Relaxed structures: amorphous SiO2/HfO2 with an oxide layer of 75% Ra and 25% Ca

Each slab has the added oxide between SiO2 below and HfO2 above. Learned potentials melted, quenched and relaxed it. DFT then relaxed only its middle, for up to 12 steps.

A slab (Ca2Hf24O104Ra6Si24), relaxed in r2SCAN:
160
Lattice="10.5 0 0 0 10.5 0 0 0 30" pbc="T T F"
O 0.797 4.043 5.45
O 8.543 4.627 5.426
O 10.306 6.548 5.448
O 1.223 1.496 5.457
O 3.434 2.932 5.741
O 5.775 4.204 5.687
O 0.224 9.252 5.786
Si 10.056 5 5.93
Si 1.808 2.898 6.066
Si 1.114 0.074 6.238
Si 7.151 4.893 6.25
O 6.842 6.506 6.282
O 2.092 7.518 6.278
Si 0.482 7.724 6.33
O 2.669 10.062 6.291
Si 4.738 3.371 6.644
O 4.549 8.046 6.588
Si 3.081 8.616 6.926
Si 5.918 7.465 7.219
O 5.706 2.26 7.414
O 0.391 0.531 7.606
O 10.038 4.964 7.561
O 1.788 3.089 7.703
O 7.397 4.171 7.697
O 6.677 8.809 7.701
O 8.363 1.619 7.791
O 4.088 4.281 7.84
O 0.072 7.45 7.905
Si 7.131 2.637 8.181
Si 9.507 0.617 8.414
O 5.611 6.534 8.511
O 2.691 8.867 8.491
O 8.942 9.605 8.518
Si 2.647 4.184 8.576
O 1.87 5.605 8.565
Si 0.286 5.98 8.586
Si 7.537 9.067 9.046
O 4.127 0.517 9.291
O 6.814 2.541 9.737
O 7.622 5.237 9.821
Si 6.558 6.426 9.849
Si 3.091 9.771 9.77
O 6.791 10.263 9.838
O 9.837 1.124 9.887
O 10.051 6.016 10.03
O 7.471 7.772 9.983
O 2.874 3.884 10.183
Si 5.293 0.031 10.325
O 4.482 9.098 10.634
O 9.394 3.546 10.695
Si 8.947 5.074 10.757
O 2.029 10.315 10.78
Si 9.565 2.008 11.201
O 3.208 6.523 11.205
Si 6.708 2.203 11.304
O 5.877 6.19 11.338
O 5.458 1.151 11.492
Si 2.633 5.056 11.471
Ca 2.524 1.912 11.729
O 8.1 1.595 11.843
O 1.123 4.872 11.874
O 6.346 3.568 12.04
O 0.239 1.801 12.22
O 8.247 5.403 12.25
Si 6.613 5.112 12.396
Hf 4.314 7.756 12.501
O 3.524 4.272 12.707
O 3.554 9.303 13.218
Ra 0.929 9.792 13.413
O 5.873 8.174 13.71
O 5.792 5.253 13.79
O 3.508 6.581 13.934
O 2.188 1.685 13.962
Ra 0.528 3.83 14.099
Si 4.09 5.087 14.06
O 4.747 1.072 14.546
Hf 5.108 9.589 14.943
Si 3.223 1.182 15.116
O 9.02 4.905 15.404
O 3.821 4.462 15.485
O 2.823 10.167 15.59
O 6.95 10.22 15.553
O 10.146 9.802 15.689
Ra 6.919 6.596 16.111
Ra 6.157 2.499 16.393
O 3.171 2.082 16.462
O 4.817 8.628 16.687
Hf 8.625 10.337 16.723
O 8.968 1.872 16.917
O 0.855 3.507 16.88
Ca 1.078 1.137 17.15
Hf 9.401 4.143 17.083
Ra 1.5 7.968 17.265
Hf 2.913 3.841 17.584
O 7.922 8.628 17.722
O 7.516 4.352 17.811
O 5.722 0.668 18.264
O 4.801 3.94 18.257
O 2.488 5.642 18.306
O 9.93 5.7 18.277
O 10.044 10.328 18.382
Hf 4.538 9.445 18.483
O 2.739 10.436 18.531
O 6.562 6.631 18.823
O 2.198 2.639 19.135
Si 7.262 8.045 19.117
O 3.533 7.947 19.369
Hf 6.326 4.64 19.48
O 6.19 9.099 19.682
O 6.896 2.717 19.917
O 0.607 7.907 19.853
Hf 6.409 0.847 20.147
Hf 9.846 6.275 20.143
Hf 9.942 9.508 20.12
Hf 2.684 1.062 20.159
Ra 9.65 2.708 20.15
Hf 2.917 6.279 20.165
O 8.522 7.939 20.151
O 4.562 5.276 20.649
O 8.256 0.173 20.663
O 4.492 0.323 20.67
O 8.211 5.1 20.655
O 1.053 5.322 20.747
O 0.979 0.217 20.755
O 2.828 1.379 22.368
O 6.333 1.379 22.368
O 9.821 1.382 22.373
O 2.837 6.634 22.373
O 6.332 6.632 22.377
O 9.831 6.634 22.382
O 2.832 4.106 22.558
O 6.331 4.104 22.567
O 9.829 4.108 22.571
O 2.828 9.354 22.567
O 6.331 9.351 22.569
O 9.826 9.354 22.574
Hf 1.082 5.224 22.857
Hf 4.582 5.223 22.855
Hf 8.079 5.224 22.863
Hf 1.077 10.471 22.856
Hf 4.58 10.467 22.85
Hf 8.077 10.471 22.857
Hf 2.83 2.636 23.949
Hf 6.328 2.631 23.954
Hf 9.827 2.636 23.957
Hf 2.83 7.885 23.96
Hf 6.329 7.884 23.963
Hf 9.829 7.887 23.967
O 1.077 1.344 24.324
O 4.58 1.34 24.319
O 8.075 1.341 24.33
O 1.088 6.593 24.332
O 4.58 6.59 24.333
O 8.078 6.591 24.339
O 1.083 3.784 24.379
O 4.576 3.782 24.38
O 8.077 3.783 24.387
O 1.079 9.036 24.387
O 4.579 9.033 24.383
O 8.077 9.035 24.391

A slab (Ca2Hf24O104Ra6Si24), relaxed in r2SCAN:
160
Lattice="10.5 0 0 0 10.5 0 0 0 30" pbc="T T F"
O 4.267 8.167 5.337
O 5.078 5.465 5.391
O 4.216 2.88 5.465
O 3.462 0.288 5.58
O 9.48 2.924 5.777
O 6.843 3.628 5.83
O 1.594 2.156 5.859
Si 5.203 6.975 6.016
O 1.657 8.867 5.976
Si 3.172 1.799 6.136
Si 5.261 3.991 6.09
O 6.788 7.422 6.119
Si 3.259 9.254 6.087
O 10.28 0.239 6.212
O 8.656 5.58 6.3
O 9.494 8.159 6.348
Si 0.085 1.847 6.408
Si 8.335 3.964 6.404
Si 0.212 9.227 6.699
Si 8.275 7.118 6.78
O 4.516 6.729 7.456
O 3.427 1.845 7.747
O 4.916 3.97 7.703
O 3.715 9.208 7.658
O 0.013 2.103 8.01
O 8.313 3.641 7.985
O 0.502 9.185 8.318
O 8.092 7.309 8.4
Si 3.869 7.798 8.455
Si 4.4 2.756 8.676
Si 9.313 2.744 8.878
O 2.362 7.375 8.883
O 5.733 1.923 9.071
O 8.564 1.443 9.438
Si 1.063 8.318 9.523
O 4.743 7.601 9.82
Si 8.628 7.278 9.896
O 3.589 3.242 10.003
O 10.291 7.37 9.97
O 9.988 3.571 10.131
O 5.359 9.98 10.172
Si 5.864 1.001 10.48
O 8.265 5.836 10.507
O 7.376 8.232 10.488
Si 5.78 8.5 10.677
O 1.697 9.153 10.73
Si 8.785 0.711 10.876
O 9.372 9.773 10.964
O 7.204 0.681 11.347
O 2.485 1.182 11.317
Si 3.521 2.423 11.478
O 4.985 1.731 11.602
Si 9.835 3.311 11.744
Ra 2.692 5.96 11.666
O 9.467 1.77 11.908
Si 2.066 10.22 11.982
Si 8.155 5.681 12.127
O 5.635 8.146 12.261
O 8.64 4.169 12.396
O 3.387 3.514 12.627
O 0.662 3.735 12.599
O 6.596 5.702 12.595
Ca 8.019 8.976 12.616
O 0.741 0.138 12.83
O 8.936 6.903 12.787
O 3.147 9.477 12.854
Si 5.844 6.904 13.402
O 4.425 6.253 13.79
O 1.241 5.911 14.002
Si 0.835 4.372 14.118
O 9.021 9.935 14.248
Si 0.009 0.039 14.259
O 6.647 7.585 14.609
Ca 4.072 4.079 14.742
O 10.385 1.528 15.033
O 9.934 4.17 14.966
O 0.963 9.571 15.142
O 1.881 3.653 15.191
Ra 3.265 8.287 15.152
Ra 9.682 7.399 15.338
Si 9.599 2.784 15.808
O 8.079 2.573 16.084
Ra 7.241 0.172 16.312
O 3.159 5.787 16.468
O 4.595 2.997 16.781
Hf 1.714 4.703 17
Ra 1.511 0.62 17.099
O 5.076 9.196 17.119
O 10.449 2.939 17.271
Ra 5.655 6.322 17.277
O 9.72 9.562 17.35
O 0.151 5.902 17.521
O 5.966 1.031 18.613
O 2.607 3.918 18.614
O 2.826 8.48 18.65
Hf 4.656 2.686 18.663
O 8.227 4.418 18.87
O 8.16 7.784 18.864
Hf 4.574 9.542 18.935
O 3.399 0.928 18.985
O 8.744 0.958 19.094
Hf 9.462 6.117 19.142
Hf 9.572 2.827 19.21
O 5.456 4.533 19.205
Hf 9.581 9.432 19.229
O 5.361 7.623 19.524
O 0.084 7.61 19.91
O 0.87 10.043 19.874
O 0.787 2.293 20.029
O 0.034 4.682 20.06
Hf 1.999 8.046 20.349
Hf 7.038 0.955 20.383
Hf 1.937 4.292 20.496
Hf 6.92 4.265 20.498
Hf 6.957 8.018 20.545
O 5.9 9.812 20.545
Hf 2.161 0.924 20.581
O 5.86 2.544 20.65
O 7.987 6.138 20.937
O 2.689 6.153 20.857
O 8.381 2.748 20.952
O 3.152 9.625 21.049
O 8.354 9.609 20.965
O 3.125 2.728 21.05
O 1.838 7.915 22.65
O 7.089 7.911 22.65
O 1.838 0.916 22.651
O 7.088 0.913 22.651
O 1.838 4.414 22.652
O 7.086 4.415 22.652
O 4.367 7.916 22.849
O 9.617 7.913 22.848
O 4.366 0.915 22.852
O 9.618 0.912 22.851
O 4.366 4.418 22.851
O 9.616 4.41 22.852
Hf 3.256 2.666 23.135
Hf 8.505 2.661 23.136
Hf 3.255 6.167 23.136
Hf 8.506 6.162 23.135
Hf 3.256 9.664 23.136
Hf 8.507 9.663 23.135
Hf 0.594 0.911 24.238
Hf 5.841 0.914 24.238
Hf 0.592 4.41 24.238
Hf 5.841 4.415 24.239
Hf 0.591 7.911 24.237
Hf 5.843 7.913 24.237
O 1.889 2.662 24.608
O 7.136 2.663 24.607
O 1.89 6.165 24.609
O 7.14 6.166 24.61
O 1.889 9.663 24.608
O 7.138 9.666 24.607
O 4.696 2.667 24.664
O 9.948 2.66 24.663
O 4.699 6.167 24.662
O 9.949 6.161 24.66
O 4.698 9.664 24.662
O 9.948 9.661 24.662

A slab (Ca2Hf24O104Ra6Si24), relaxed in r2SCAN:
160
Lattice="10.5 0 0 0 10.5 0 0 0 30" pbc="T T F"
O 6.141 0.869 5.409
O 4.824 8.987 5.529
O 6.362 3.542 5.635
O 5.346 5.989 5.587
O 8.602 1.873 5.695
O 3.577 0.885 6.029
Si 7.016 2.098 6.035
Si 4.957 0.007 6.137
O 0.947 1.643 6.169
O 10.083 3.88 6.158
O 9.335 6.486 6.219
Si 5.143 7.518 6.197
O 1.465 5.712 6.263
Si 9.977 2.309 6.504
Si 5.979 4.816 6.565
Si 10.425 5.354 6.715
O 6.708 7.78 6.677
Si 2.174 0.802 6.849
O 1.809 9.721 6.821
Si 7.979 6.825 7.095
O 3.753 7.246 7.06
O 7.331 5.355 7.284
Si 2.366 6.455 7.414
O 6.782 2.084 7.648
O 5.356 10.391 7.734
O 5.014 4.557 7.845
O 1.222 7.476 7.959
O 9.706 1.882 8.051
Si 1.21 9.049 8.169
O 10.347 5.186 8.33
O 2.41 1.189 8.445
O 8.545 7.534 8.415
O 10.334 9.829 8.444
Si 6.513 0.741 8.505
O 2.702 5.34 8.541
O 7.905 10.429 8.524
Si 9.359 0.531 8.885
Si 4.13 4.897 9.162
O 2.049 9.375 9.525
Si 3.067 0.127 9.667
Si 9.81 5.158 9.832
Si 8.066 7.518 9.947
O 6.1 1.297 9.99
O 3.857 3.533 10.003
O 6.551 8.043 10.028
O 4.423 9.719 9.969
O 4.651 6.052 10.14
O 8.35 5.89 10.187
O 1.294 2.882 10.279
O 9.746 1.015 10.389
O 9.389 3.704 10.424
O 0.505 5.834 10.655
O 3.041 1.118 10.928
Si 10.352 2.457 10.854
Si 5.5 8.953 10.913
Si 2.788 2.761 10.991
O 9.002 8.275 11.03
Si 6.377 1.177 11.654
Si 4.338 6.351 11.745
O 6.406 10.019 11.742
O 7.63 2.204 11.915
O 4.763 7.924 11.92
Ca 7.334 4.622 11.972
O 2.717 6.306 12.048
Si 1.13 6.095 12.115
O 0.04 2.364 12.463
O 2.83 3.218 12.481
O 5.203 5.299 12.558
Si 9.182 7.704 12.578
O 0.322 7.402 12.685
O 8.056 6.569 12.842
O 5.58 1.609 13.035
O 0.634 4.932 13.114
Si 10.41 3.56 13.585
O 8.811 3.798 13.7
Ra 0.614 10.371 13.702
O 8.914 8.661 13.811
Hf 7.453 2.252 14.073
Ca 4.13 3.921 14.095
O 8.496 0.644 14.32
Hf 7.202 7.524 14.714
O 5.264 7.262 14.903
O 0.582 3.1 14.957
O 6.283 3.626 14.988
O 3.006 5.296 15.613
O 1.979 9.135 15.568
O 6.97 9.161 15.782
O 7.832 6.171 15.89
Ra 0.401 6.377 15.912
O 8.163 2.321 16.19
Ra 4.465 9.961 16.173
Hf 8.545 10.316 16.222
O 10.499 0.661 16.324
Hf 4.401 6.329 16.434
O 9.658 8.753 16.642
Hf 10.159 2.658 16.704
Hf 7.338 4.31 16.657
O 9.41 4.456 17.147
Hf 1.034 9.522 17.25
O 5.579 5.065 17.29
O 4.996 1.489 17.949
O 4.123 7.56 17.931
O 2.468 0.297 18.06
O 7.942 0.276 18.056
O 1.248 7.665 18.067
O 0.529 2.508 18.45
O 7.231 3.52 18.597
Hf 6.733 1.641 18.817
O 0.177 9.754 19.305
O 5.354 9.598 19.381
Ra 7.916 8.454 19.474
Hf 3.92 0.517 19.552
Hf 0.783 1.088 19.833
Ra 4.562 4.346 19.911
Hf 4.314 7.97 19.944
Hf 1.069 7.999 20.032
Ra 9.449 4.285 20.107
O 2.786 9.402 20.213
O 5.765 1.595 20.489
O 2.609 1.736 20.511
O 2.659 6.759 20.487
O 5.866 6.826 20.467
O 9.891 6.971 20.457
O 9.586 1.618 20.565
O 0.849 3.014 22.184
O 4.343 3.016 22.182
O 7.851 3.013 22.181
O 0.848 8.263 22.179
O 4.343 8.266 22.179
O 7.851 8.264 22.177
O 0.852 0.487 22.374
O 4.351 0.491 22.373
O 7.852 0.489 22.375
O 0.854 5.736 22.375
O 4.351 5.74 22.374
O 7.853 5.738 22.369
Hf 2.601 1.608 22.667
Hf 6.102 1.606 22.665
Hf 9.603 1.605 22.667
Hf 2.601 6.857 22.666
Hf 6.103 6.855 22.66
Hf 9.604 6.855 22.662
Hf 0.852 4.27 23.768
Hf 4.351 4.273 23.765
Hf 7.853 4.272 23.762
Hf 0.851 9.519 23.764
Hf 4.35 9.522 23.763
Hf 7.852 9.518 23.762
O 2.6 2.98 24.139
O 6.1 2.981 24.133
O 9.602 2.978 24.137
O 2.599 8.23 24.135
O 6.101 8.229 24.128
O 9.601 8.227 24.131
O 2.602 0.172 24.193
O 6.101 0.17 24.192
O 9.602 0.168 24.194
O 2.604 5.423 24.195
O 6.104 5.421 24.189
O 9.601 5.421 24.191

A slab (Ca2Hf24O104Ra6Si24), relaxed in r2SCAN:
160
Lattice="10.5 0 0 0 10.5 0 0 0 30" pbc="T T F"
O 1.266 4.502 5.397
O 0.423 7.21 5.505
O 9.204 5.132 5.574
O 2.024 1.841 5.722
O 6.231 4.824 5.762
O 7.524 7.031 5.83
O 1.295 9.807 5.79
O 9.134 9.117 5.945
O 6.347 9.361 5.912
Si 0.225 5.643 5.961
O 3.734 3.728 6.106
Si 2.143 3.384 6.226
Si 7.704 5.474 6.168
Si 0.193 8.676 6.23
O 3.873 10.435 6.314
Si 7.675 8.526 6.392
Si 2.305 0.413 6.456
Si 4.957 4.532 6.79
Si 5.14 9.681 6.987
O 4.251 5.845 7.429
O 0.579 5.734 7.555
O 7.866 5.01 7.717
O 4.654 8.32 7.726
O 1.551 3.405 7.768
O 0.396 8.59 7.822
O 2.048 0.667 8.039
O 5.615 3.677 8.007
O 7.579 8.41 8.017
O 5.914 10.472 8.189
O 7.849 2.363 8.456
Si 7.139 3.821 8.536
Si 4.088 7.032 8.516
Si 1.022 4.642 8.68
O 2.556 7.418 8.866
Si 7.001 9.549 9.012
O 8.42 10.371 9.029
Si 1.189 8.236 9.17
O 10.432 1.434 9.314
Si 8.797 1.39 9.369
Si 1.383 0.706 9.481
O 10.397 4.086 9.772
O 2.08 5.202 9.781
O 4.771 6.793 9.896
O 1.14 9.659 9.975
O 7.1 4.168 10.136
O 0.532 7.3 10.321
O 2.441 1.305 10.511
O 6.599 9.12 10.479
O 8.443 1.359 10.928
O 7.173 6.625 10.89
Si 1.537 6.183 10.996
Si 0.172 3.917 11.418
Si 6.78 5.122 11.446
Si 4.445 6.556 11.463
Ca 9.47 9.523 11.633
O 5.103 5.111 11.729
Si 6.753 7.998 11.686
O 1.545 3.204 11.834
O 2.852 6.683 11.776
Si 2.529 1.911 12.039
O 0.473 5.439 11.964
O 9.387 3.365 12.189
O 5.252 7.686 12.293
Si 8.46 2.029 12.408
O 4.03 2.284 12.489
O 7.921 8.396 12.668
O 6.919 2.125 12.779
O 7.394 4.954 12.882
O 1.708 0.951 13.055
O 9.436 1.001 13.22
O 5.182 0.051 13.274
Si 5.397 1.591 13.331
O 0.219 9.29 13.366
Si 0.378 0.313 13.847
Ra 9.107 6.402 14.205
O 5.362 2.328 14.776
Ra 5.035 5.007 14.919
O 0.525 0.592 15.388
Ra 3.483 10.264 15.452
O 2.248 5.085 15.794
O 7.144 4.108 16.238
O 7.583 6.949 16.209
O 3.927 7.659 16.317
O 5.862 0.132 16.491
Hf 6.312 2.034 16.669
Ra 9.064 9.497 16.727
Hf 2.438 6.565 16.94
Ra 0.526 2.698 17.168
O 0.711 7.529 17.231
O 8.221 1.577 17.318
Ca 5.898 8.388 17.34
O 4.698 2.841 17.479
Hf 7.642 5.449 17.603
O 2.775 0.602 17.979
O 9.569 4.997 18.356
O 5.967 6.193 18.42
O 8.747 7.45 18.781
O 7.238 9.769 18.794
O 2.214 6.034 18.875
Hf 3.806 1.909 18.998
O 7.383 3.807 18.973
Hf 0.076 6.645 19.012
O 2.167 3.158 19.073
Hf 8.228 1.336 19.328
O 9.732 10.371 19.255
O 5.996 1.563 19.428
O 4.824 8.472 19.495
O 9.872 2.522 19.613
Ra 2.254 9.265 19.786
Hf 2.49 4.593 20.349
Hf 5.75 6.832 20.275
Hf 8.826 8.911 20.299
Hf 5.865 10.019 20.332
Hf 9.097 4.114 20.355
O 0.111 7.944 20.499
O 4.129 3.318 20.553
Hf 6.138 3.498 20.568
O 0.438 5.215 20.713
O 4.057 0.455 20.771
O 7.279 5.424 20.879
O 4.066 5.887 20.912
O 7.033 8.185 20.906
O 7.687 0.188 21.015
O 7.782 2.685 21.145
O 2.256 4.359 22.533
O 5.76 4.351 22.536
O 9.256 4.354 22.533
O 2.251 9.605 22.533
O 5.757 9.602 22.538
O 9.247 9.605 22.536
O 2.256 1.629 22.735
O 5.757 1.626 22.741
O 9.254 1.63 22.737
O 2.254 6.882 22.719
O 5.753 6.876 22.727
O 9.251 6.879 22.723
Hf 0.503 0.515 23.022
Hf 4.004 0.515 23.029
Hf 7.505 0.512 23.03
Hf 0.503 5.764 23.011
Hf 4.002 5.762 23.017
Hf 7.503 5.76 23.017
Hf 2.256 3.101 24.119
Hf 5.758 3.097 24.123
Hf 9.258 3.1 24.121
Hf 2.252 8.345 24.112
Hf 5.754 8.343 24.117
Hf 9.252 8.344 24.115
O 0.505 4.39 24.484
O 4.003 4.389 24.489
O 7.508 4.388 24.491
O 0.504 7.194 24.539
O 4.001 7.194 24.543
O 7.503 7.191 24.543
O 0.499 9.634 24.487
O 3.999 9.633 24.491
O 7.502 9.632 24.497
O 0.507 1.949 24.55
O 4.005 1.949 24.555
O 7.507 1.947 24.558

A slab (Ca2Hf24O104Ra6Si24), relaxed in r2SCAN:
160
Lattice="10.5 0 0 0 10.5 0 0 0 30" pbc="T T F"
O 4.432 2.27 5.304
O 1.666 3.479 5.421
O 6.175 0.134 5.59
O 9.395 3.806 5.649
O 7.003 2.709 5.722
Si 5.783 1.675 6.032
Si 3.135 2.977 6.037
O 8.606 9.774 5.973
O 6.801 7.912 6.246
O 7.207 5.324 6.264
O 0.163 8.031 6.296
Si 0.353 3.848 6.373
Si 7.929 3.869 6.375
Si 7.053 9.508 6.416
O 0.58 0.2 6.53
O 3.737 4.37 6.603
O 2.503 6.864 6.749
Si 10.016 9.482 6.713
O 2.725 1.775 7.043
O 0.433 5.36 6.989
Si 6.63 6.561 7.151
Si 0.928 6.899 7.202
Si 3.577 5.791 7.348
O 5.041 6.431 7.44
Si 1.262 1.297 7.533
O 0.365 2.667 7.519
O 5.627 1.62 7.666
O 8.175 3.65 7.962
O 6.676 9.743 7.989
O 9.646 9.429 8.281
O 7.392 6.573 8.596
Si 6.426 0.661 8.724
O 2.892 5.455 8.78
O 0.65 7.372 8.758
O 1.536 0.612 8.961
O 7.923 1.244 8.986
Si 8.204 2.835 9.358
Si 10.206 8.496 9.472
O 3.397 9.389 9.519
Si 7.348 7.285 10.039
O 6.014 8.217 10.004
O 5.654 0.24 10.089
O 9.614 3.141 10.056
Si 4.832 9.336 10.23
Si 2.045 10.21 10.206
O 6.945 3.213 10.312
Si 2.436 5.63 10.329
O 8.835 7.979 10.265
O 0.84 5.276 10.508
O 0.716 9.227 10.487
O 1.601 2.816 10.837
O 2.906 7.107 10.872
O 4.476 2.526 11.009
Si 0.281 3.767 11.021
O 3.223 4.681 11.365
O 7.183 6.357 11.368
O 2.514 0.373 11.536
Si 5.976 2.851 11.592
Si 3.035 3.045 11.611
O 4.603 9.041 11.841
Si 3.71 7.666 12.158
O 5.894 4.26 12.445
O 6.523 1.676 12.522
O 10.205 3.945 12.491
Ca 6.813 10.022 12.604
Si 6.282 5.818 12.658
O 4.834 6.624 12.668
O 2.97 2.791 13.177
O 2.584 8.189 13.187
Ra 9.772 6.537 13.257
O 8.406 9.067 13.75
Ra 3.522 0.443 13.979
O 7.023 6.01 14.045
Ra 9.665 2.462 14.636
Ra 3.789 4.723 14.709
Si 2.39 7.843 14.806
O 1.547 6.5 14.868
O 6.18 9.599 15.004
O 3.956 7.608 15.18
Si 7.829 9.32 15.241
O 9.275 5.004 15.476
O 1.882 9.131 15.611
O 1.365 2.899 15.954
O 8.659 10.414 16.066
O 7.635 7.94 16.175
Hf 5.454 8.042 16.346
Hf 7.691 5.677 16.4
O 3.386 0.739 16.693
O 5.655 6.144 16.702
O 6.892 3.95 17.026
O 3.55 4.046 17.184
Ra 0.805 5.444 17.226
Hf 2.457 2.375 17.419
Hf 2.501 9.68 17.602
O 4.34 8.545 17.904
Ca 9.706 9.428 17.874
O 0.979 0.519 18.016
O 8.5 6.201 18.188
O 1.217 8.099 18.205
Hf 5.282 4.409 18.281
O 4.765 2.458 18.896
Ra 8.147 2.389 19.023
O 1.294 2.964 19.009
O 4.567 6.05 19.147
O 8.188 10.123 19.289
O 3.001 10.369 19.483
O 6.727 4.544 19.759
O 1.341 5.687 19.766
Hf 4.646 7.785 19.927
O 5.454 9.717 20.045
Hf 1.144 0.797 20.141
Hf 8.104 5.897 20.166
Hf 1.022 7.682 20.179
O 0.273 9.567 20.21
Hf 4.519 1.069 20.266
O 9.47 4.447 20.279
Hf 0.809 4.029 20.638
O 6.593 7.51 20.763
Hf 7.27 9.815 20.848
O 6.479 1.345 20.903
O 10.189 1.997 20.885
O 9.694 7.167 20.876
O 2.911 7.69 20.884
O 2.771 1.95 20.951
O 1.114 0.517 22.504
O 4.616 0.521 22.504
O 8.122 0.517 22.505
O 1.113 5.767 22.505
O 4.612 5.77 22.503
O 8.122 5.769 22.505
O 1.114 3.045 22.701
O 4.611 3.048 22.697
O 8.111 3.046 22.702
O 1.11 8.295 22.704
O 4.61 8.297 22.701
O 8.108 8.294 22.703
Hf 2.862 1.934 22.988
Hf 6.36 1.936 22.989
Hf 9.862 1.932 22.988
Hf 2.859 7.185 22.99
Hf 6.358 7.184 22.991
Hf 9.86 7.182 22.991
Hf 1.113 4.519 24.09
Hf 4.611 4.52 24.088
Hf 8.114 4.519 24.089
Hf 1.111 9.77 24.09
Hf 4.611 9.77 24.089
Hf 8.111 9.769 24.09
O 2.861 0.565 24.461
O 6.363 0.564 24.459
O 9.863 0.562 24.462
O 2.863 3.373 24.514
O 6.359 3.374 24.514
O 9.863 3.373 24.512
O 2.861 5.815 24.462
O 6.362 5.813 24.46
O 9.864 5.813 24.465
O 2.862 8.624 24.515
O 6.357 8.623 24.517
O 9.859 8.622 24.515

A slab (Ca2Hf24O104Ra6Si24), relaxed in r2SCAN:
160
Lattice="10.5 0 0 0 10.5 0 0 0 30" pbc="T T F"
O 7.487 4.775 5.415
O 4.785 4.361 5.524
O 6.222 2.207 5.687
O 9.976 4.324 5.849
O 2.153 3.563 5.884
O 9.567 6.902 5.88
Si 6.265 3.812 5.973
O 1.538 8.068 6.1
O 0.274 1.742 6.174
Si 8.825 5.439 6.178
O 6.051 10.086 6.247
O 8.296 1.01 6.341
O 9.984 9.557 6.269
Si 0.625 3.317 6.418
Si 3.409 4.463 6.407
O 2.889 5.972 6.429
O 4.306 8.141 6.504
Si 10.488 8.053 6.618
Si 6.728 1.001 6.671
Si 9.77 0.587 6.762
Si 2.859 7.511 6.869
Si 5.507 8.925 7.25
O 6.395 3.799 7.594
O 8.242 5.737 7.665
O 6.797 7.999 7.688
O 3.838 4.085 7.941
O 0.604 3.731 7.973
O 6.477 1.127 8.299
O 0.049 7.833 8.27
O 9.853 0.628 8.369
Si 7.15 6.618 8.482
O 2.609 7.785 8.453
Si 5.287 4.387 8.603
O 4.895 9.647 8.569
O 5.663 5.964 8.669
Si 1.258 7.978 9.341
Si 5.438 0.42 9.399
Si 0.31 3.947 9.551
O 9.888 5.293 9.744
Si 0.154 0.403 9.848
O 4.158 1.288 9.809
O 7.851 6.994 9.859
O 0.887 9.42 9.904
O 1.557 1.268 10.05
O 10.024 2.727 10.132
O 5.361 3.8 10.103
Ca 8.126 1.952 10.157
O 1.654 4.367 10.383
Si 8.69 5.844 10.643
O 1.374 6.976 10.61
O 6.408 0.283 10.724
Si 2.924 0.984 10.842
O 7.651 4.566 10.829
O 9.502 0.252 10.944
Si 6.091 4.598 11.331
O 3.06 9.943 11.323
Si 1.691 5.601 11.437
O 5.626 6.137 11.509
O 9.102 6.578 11.98
O 3.197 5.594 12.052
O 3.128 1.829 12.229
Ca 9.632 8.839 12.341
Si 6.748 0.445 12.368
O 7.587 1.875 12.494
Si 4.439 6.48 12.59
O 5.87 3.733 12.674
O 3.992 8.042 12.656
Si 2.75 9.149 12.727
O 0.837 5.349 12.797
O 1.294 8.626 12.986
O 7.578 9.764 13.011
O 5.365 0.683 13.156
Si 7.149 3.132 13.532
O 8.269 4.286 13.546
Si 3.853 1.185 13.571
Hf 9.612 5.709 13.818
O 3.177 10.218 13.931
O 4.939 6.061 14.031
O 9.105 7.443 14.5
Ra 6.06 8.364 14.744
O 3.783 2.162 14.805
Ra 2.765 4.6 14.821
O 6.925 2.622 15.017
O 10.193 4.973 15.651
Ra 8.836 1.126 15.968
O 0.884 2.341 16.305
O 3.947 6.379 16.556
Ra 6.417 4.868 16.896
Ra 9.914 7.468 17.023
O 7.174 7.626 16.989
Ra 3.248 1.153 17.276
Hf 0.15 3.799 17.258
O 4.908 9.288 17.438
Hf 3.641 7.746 17.78
O 1.842 8.647 17.83
O 8.909 3.069 17.923
O 1.156 5.481 17.865
O 8 10.32 18.152
O 5.031 3.175 18.319
Hf 6.668 8.746 18.447
O 1.344 3.288 19.07
O 8.4 5.36 19.117
O 5.309 7.263 19.238
O 1.535 0.252 19.297
O 8.337 8.076 19.433
O 2.707 6.964 19.496
Hf 1.482 5.269 19.78
Hf 8.505 3.376 19.933
Hf 1.468 8.832 19.877
O 7.125 1.809 19.988
O 0.289 7.013 20.014
Hf 8.464 0.114 20.092
Hf 5.288 2.728 20.145
O 9.792 1.768 20.295
Hf 1.454 1.826 20.401
O 3.465 1.869 20.367
Hf 8.928 6.62 20.496
O 6.673 4.248 20.745
O 6.797 9.693 20.708
O 10.187 4.572 20.761
O 3.346 4.957 20.757
Hf 4.219 6.983 20.781
O 3.301 8.967 20.757
O 10.204 9.597 20.753
O 1.497 2.966 22.341
O 5 2.963 22.339
O 8.494 2.965 22.338
O 1.501 8.216 22.345
O 4.995 8.214 22.339
O 8.496 8.213 22.342
O 1.497 0.243 22.537
O 4.995 0.242 22.538
O 8.497 0.24 22.535
O 1.498 5.494 22.536
O 4.997 5.491 22.533
O 8.498 5.493 22.536
Hf 3.247 4.379 22.822
Hf 6.746 4.379 22.822
Hf 10.246 4.381 22.823
Hf 3.246 9.629 22.827
Hf 6.745 9.629 22.824
Hf 10.247 9.63 22.826
Hf 1.497 1.716 23.926
Hf 4.996 1.716 23.926
Hf 8.496 1.717 23.923
Hf 1.499 6.965 23.928
Hf 4.997 6.966 23.924
Hf 8.497 6.966 23.927
O 6.747 0.571 24.348
O 3.248 3.011 24.297
O 6.747 3.013 24.3
O 10.244 3.013 24.297
O 3.248 5.818 24.348
O 6.747 5.82 24.348
O 10.248 5.82 24.35
O 3.25 8.261 24.303
O 6.744 8.262 24.298
O 10.246 8.262 24.301
O 3.245 0.57 24.352
O 10.246 0.571 24.35
